Relaxed structures: Fm-3m Ca(111) on Pnma Ca3SiO(110)

6 cells of Ca(111) on 1 of Ca3SiO(110), with [1-21] along [001]; the film is strained by −2.2% and −2.5% in the plane and +0.5% along its normal. The learned potential PET-MAD placed the film on the substrate, for up to three pairs of terminations. DFT then relaxed up to 6 Å on each side of the interface, with the rest of the substrate held and the rest of the film rigid, and the same atoms of each slab alone.

The interface (Ca78O18Si18), relaxed in r2SCAN+rVV10:
114
Lattice="6.652 0 0 0 11.4833 0 0 0 50.4" pbc="T T F"
Si 3.314 1.906 7.03
Ca 2.184 4.585 6.957
Ca 6.296 1.978 7.107
Ca 4.345 10.701 7.264
O 6.353 0.02 8.281
O 3.296 5.637 8.425
Ca 1.757 0.983 9.343
Ca 4.987 6.734 9.281
Ca 3.722 3.723 9.529
Ca 0.248 9.638 9.539
Si 0.124 3.856 9.612
Ca 1.812 6.502 9.815
Si 3.33 9.512 9.777
Ca 5.059 0.787 9.952
O 0.019 7.655 10.864
O 3.331 1.882 11.006
Ca 1.633 2.977 12.136
Ca 5.002 8.704 12.193
Ca 6.41 5.728 12.255
Ca 3.059 11.475 12.34
Ca 4.945 2.76 12.432
Si 3.358 5.72 12.377
Ca 1.677 8.475 12.371
Si 0.006 11.464 12.377
O 0 3.819 13.66
O 3.326 9.56 13.66
Ca 1.707 4.877 14.887
Ca 0.218 1.904 15.011
Si 3.329 1.915 15.027
Si 0.003 7.638 15
Ca 3.544 7.649 15.015
Ca 4.945 10.67 14.96
Ca 5.033 4.675 15.139
Ca 1.619 10.366 15.066
O 3.326 5.734 16.367
O 0 11.476 16.367
Ca 1.619 6.793 17.594
Ca 5.033 1.102 17.667
Ca 3.108 3.819 17.718
Si 6.649 3.83 17.734
Si 3.323 9.553 17.707
Ca 6.434 9.564 17.723
Ca 1.707 0.798 17.774
Ca 4.945 6.591 17.846
O 3.326 1.907 19.074
O 0 7.649 19.074
Ca 1.707 8.708 20.302
Ca 4.945 3.017 20.374
Ca 0.218 5.734 20.425
Si 3.329 5.745 20.441
Si 0.003 11.468 20.414
Ca 3.544 11.479 20.43
Ca 1.619 2.713 20.481
Ca 5.033 8.506 20.553
O 0 3.823 21.781
O 3.326 9.564 21.781
Ca 1.619 10.623 23.009
Si 3.323 1.9 23.121
Ca 6.434 1.911 23.137
Ca 5.033 4.933 23.081
Ca 3.108 7.649 23.132
Si 6.649 7.66 23.148
Ca 1.707 4.628 23.188
Ca 4.945 10.421 23.26
O 3.326 5.738 24.488
O 0 11.479 24.488
Ca 1.752 1.041 25.589
Ca 5.07 6.815 25.664
Ca 3.55 3.84 25.829
Si 6.64 3.831 25.787
Si 3.323 9.581 25.753
Ca 5.041 0.878 25.961
Ca 1.744 6.699 26.036
Ca 0.214 9.584 26.01
O 3.285 1.9 27.164
O 6.583 7.61 27.311
Ca 1.497 2.928 28.191
Si 3.335 5.635 28.406
Ca 6.397 5.613 28.446
Ca 4.644 8.51 28.351
Ca 2.953 11.373 28.377
Si 6.526 11.47 28.518
Ca 4.837 2.73 28.799
Ca 1.431 8.584 29.439
O 3.301 9.635 29.681
O 0.111 3.751 29.949
Ca 2.062 4.735 30.826
Ca 0.522 1.584 30.981
Ca 4.7 10.636 30.989
Si 3.523 2.005 31.474
Ca 5.44 4.558 31.816
Ca 1.875 10.736 33.723
Ca 1.926 6.833 33.862
Ca 5.323 8.487 33.889
Ca 5.143 1.228 33.981
Ca 2.062 3.047 33.993
Ca 3.053 8.804 37.033
Ca 6.383 10.667 37.022
Ca 6.414 3.054 37.066
Ca 3.169 4.97 37.08
Ca 6.453 6.849 37.119
Ca 3.035 1.11 37.182
Ca 0.868 1.119 40.303
Ca 4.194 3.033 40.303
Ca 0.868 4.947 40.303
Ca 4.194 6.86 40.303
Ca 0.868 8.774 40.303
Ca 4.194 10.688 40.303
Ca 5.31 1.122 43.47
Ca 1.984 3.036 43.47
Ca 5.31 4.949 43.47
Ca 1.984 6.863 43.47
Ca 5.31 8.777 43.47
Ca 1.984 10.691 43.47

The strained slab of Fm-3m Ca(111) alone (Ca24), relaxed in r2SCAN+rVV10:
24
Lattice="6.652 0 0 0 11.4833 0 0 0 23.04" pbc="T T F"
Ca 5.288 1.133 6.756
Ca 1.962 3.046 6.758
Ca 5.289 4.96 6.764
Ca 1.961 6.875 6.758
Ca 5.287 8.789 6.758
Ca 1.962 10.702 6.755
Ca 3.09 1.13 9.906
Ca 6.414 3.044 9.908
Ca 3.087 4.958 9.907
Ca 6.414 6.872 9.908
Ca 3.089 8.786 9.907
Ca 6.417 10.7 9.907
Ca 0.883 1.123 13.118
Ca 4.209 3.037 13.118
Ca 0.883 4.95 13.118
Ca 4.209 6.864 13.118
Ca 0.883 8.778 13.118
Ca 4.209 10.692 13.118
Ca 5.326 1.126 16.285
Ca 2 3.039 16.285
Ca 5.326 4.953 16.285
Ca 2 6.867 16.285
Ca 5.326 8.781 16.285
Ca 2 10.695 16.285

The interface (Ca78O18Si18), relaxed in r2SCAN+rVV10:
114
Lattice="6.652 0 0 0 11.4833 0 0 0 50.4" pbc="T T F"
Ca 2.933 7.651 7.059
Ca 5.398 10.337 7.075
Si 6.509 7.644 7.152
Ca 5.399 5.028 7.261
O 3.45 5.813 8.316
O 6.632 11.402 8.445
Ca 1.701 1.021 9.21
Ca 1.383 6.289 9.471
Ca 0.448 9.506 9.568
Si 3.445 9.744 9.604
Si 6.556 3.702 9.746
Ca 4.792 7.083 9.713
Ca 5.17 0.861 9.828
Ca 3.509 3.983 9.764
O 3.299 1.93 10.885
O 0.043 7.637 11
Ca 1.576 2.887 12.162
Ca 3.07 11.461 12.231
Si 3.321 5.705 12.332
Ca 6.436 5.733 12.312
Ca 1.832 8.356 12.295
Ca 5.192 8.861 12.324
Si 0.027 0.028 12.413
Ca 4.945 2.76 12.424
O 0 3.819 13.652
O 3.326 9.56 13.652
Ca 1.707 4.877 14.879
Ca 0.218 1.904 15.003
Si 3.329 1.915 15.018
Si 0.003 7.638 14.992
Ca 3.544 7.649 15.008
Ca 4.945 10.67 14.952
Ca 5.033 4.675 15.131
Ca 1.619 10.366 15.059
O 3.326 5.734 16.359
O 0 11.476 16.359
Ca 1.619 6.793 17.586
Ca 5.033 1.102 17.659
Ca 3.108 3.819 17.71
Si 6.649 3.83 17.726
Si 3.323 9.553 17.699
Ca 6.434 9.564 17.715
Ca 1.707 0.798 17.765
Ca 4.945 6.591 17.838
O 3.326 1.907 19.066
O 0 7.649 19.066
Ca 1.707 8.708 20.294
Ca 4.945 3.017 20.366
Ca 0.218 5.734 20.417
Si 3.329 5.745 20.433
Si 0.003 11.468 20.406
Ca 3.544 11.479 20.422
Ca 1.619 2.713 20.473
Ca 5.033 8.506 20.545
O 0 3.823 21.773
O 3.326 9.564 21.773
Ca 1.619 10.623 23.001
Si 3.323 1.9 23.113
Ca 6.434 1.911 23.129
Ca 5.033 4.933 23.073
Ca 3.108 7.649 23.124
Si 6.649 7.66 23.14
Ca 1.707 4.628 23.18
Ca 4.945 10.421 23.252
O 3.326 5.738 24.48
O 0 11.479 24.48
Ca 1.798 1.013 25.641
Si 0.01 3.801 25.721
Ca 1.478 6.462 25.799
Ca 4.837 6.91 25.835
Ca 0.157 9.568 25.806
Si 3.327 9.588 25.811
Ca 3.585 3.85 25.943
Ca 5.13 0.988 25.993
O 6.593 7.654 27.191
O 3.362 1.893 27.267
Ca 1.418 2.835 28.247
Ca 1.833 8.335 28.349
Si 0.086 -0.001 28.376
Ca 3.222 11.345 28.388
Si 3.247 5.674 28.492
Ca 6.277 5.736 28.58
Ca 5.187 8.924 28.653
Ca 4.906 2.76 29.131
O 0.057 3.865 29.662
O 3.165 9.476 29.746
Ca 1.615 4.727 30.889
Ca 1.323 10.428 30.87
Ca 3.519 7.663 31.057
Si 0.216 7.532 31.474
Ca 5.083 4.561 33.103
Ca 5.032 0.451 33.218
Ca 1.757 2.276 33.733
Ca 1.702 6.325 33.992
Ca 5.328 8.216 33.985
Ca 1.865 9.945 34.231
Ca 4.088 2.405 36.79
Ca 0.719 4.304 36.986
Ca 4.115 6.228 36.955
Ca 0.739 0.502 37.059
Ca 4.165 10.108 37.073
Ca 0.796 8.119 37.254
Ca 2.999 0.497 40.254
Ca 6.325 2.411 40.254
Ca 2.999 4.325 40.254
Ca 6.325 6.239 40.254
Ca 2.999 8.153 40.254
Ca 6.325 10.067 40.254
Ca 5.208 0.5 43.421
Ca 1.882 2.414 43.421
Ca 5.208 4.328 43.421
Ca 1.882 6.242 43.421
Ca 5.208 8.156 43.421
Ca 1.882 10.07 43.421

The interface (Ca78O18Si18), relaxed in r2SCAN+rVV10:
114
Lattice="6.652 0 0 0 11.4833 0 0 0 50.4" pbc="T T F"
Ca 6.238 1.861 7.006
Si 3.186 1.901 7.129
Ca 2.053 4.591 7.05
Ca 2.104 10.756 7.253
O 0.124 0.063 8.29
O 3.289 5.671 8.414
Ca 4.994 6.782 9.217
Ca 4.731 0.597 9.52
Ca 3.77 3.776 9.531
Ca 1.466 1.346 9.65
Si 0.106 4.017 9.556
Si 3.232 9.46 9.746
Ca 0.169 9.737 9.743
Ca 1.819 6.603 9.789
O 6.62 7.683 10.87
O 3.323 1.916 10.982
Ca 1.708 3.085 12.211
Ca 6.383 5.743 12.214
Ca 4.926 8.675 12.171
Ca 3.094 0.001 12.289
Si 6.611 0.015 12.321
Ca 4.945 2.76 12.401
Si 3.347 5.743 12.371
Ca 1.626 8.478 12.393
O 0 3.819 13.629
O 3.326 9.56 13.629
Ca 1.707 4.877 14.856
Ca 4.945 10.67 14.929
Ca 0.218 1.904 14.98
Si 3.329 1.915 14.996
Si 0.003 7.638 14.969
Ca 3.544 7.649 14.985
Ca 1.619 10.366 15.036
Ca 5.033 4.675 15.108
O 3.326 5.734 16.336
O 0 11.476 16.336
Ca 5.033 1.102 17.636
Ca 1.619 6.793 17.564
Ca 1.707 0.798 17.743
Ca 3.108 3.819 17.687
Si 6.649 3.83 17.703
Si 3.323 9.553 17.676
Ca 6.434 9.564 17.692
Ca 4.945 6.591 17.815
O 3.326 1.907 19.043
O 0 7.649 19.043
Ca 4.945 3.017 20.343
Ca 1.707 8.708 20.271
Ca 1.619 2.713 20.45
Ca 0.218 5.734 20.394
Si 3.329 5.745 20.41
Si 0.003 11.468 20.383
Ca 3.544 11.479 20.399
Ca 5.033 8.506 20.522
O 0 3.823 21.75
O 3.326 9.564 21.75
Ca 1.619 10.623 22.978
Si 3.323 1.9 23.09
Ca 6.434 1.911 23.106
Ca 5.033 4.933 23.05
Ca 3.108 7.649 23.101
Si 6.649 7.66 23.117
Ca 1.707 4.628 23.157
Ca 4.945 10.421 23.229
O 3.326 5.738 24.457
O 0 11.479 24.457
Ca 5.078 6.774 25.674
Si 3.322 9.552 25.728
Ca 4.853 0.739 25.832
Ca 1.563 1.125 25.774
Si 0.013 3.847 25.792
Ca 3.484 3.822 25.769
Ca 1.754 6.685 25.939
Ca 0.265 9.583 25.899
O 3.269 1.921 27.159
O 0.033 7.648 27.254
Ca 4.769 8.62 28.237
Ca 5.123 2.643 28.34
Ca 6.546 5.646 28.437
Si 3.395 5.747 28.352
Ca 1.799 3.176 28.548
Si 6.584 11.457 28.461
Ca 2.964 0.035 28.609
Ca 1.629 8.54 29.02
O 6.454 3.766 29.739
O 3.418 9.633 29.655
Ca 4.548 4.667 30.879
Ca 5 10.472 30.884
Ca 0.193 1.984 31.034
Si 3.498 1.746 31.411
Ca 1.94 10.737 33.048
Ca 1.978 6.713 33.335
Ca 2.186 2.932 33.867
Ca 5.133 0.944 33.994
Ca 5.313 8.48 33.965
Ca 5.459 4.711 34.315
Ca 1.059 0.93 36.924
Ca 1.078 8.589 36.875
Ca 1.144 4.81 37.116
Ca 4.336 10.492 37.127
Ca 4.383 6.686 37.205
Ca 4.386 2.809 37.281
Ca 3.288 0.938 40.323
Ca 6.614 2.852 40.323
Ca 3.288 4.766 40.323
Ca 6.614 6.679 40.323
Ca 3.288 8.593 40.323
Ca 6.614 10.507 40.323
Ca 5.498 0.941 43.49
Ca 2.172 2.855 43.49
Ca 5.498 4.769 43.49
Ca 2.172 6.683 43.49
Ca 5.498 8.596 43.49
Ca 2.172 10.51 43.49
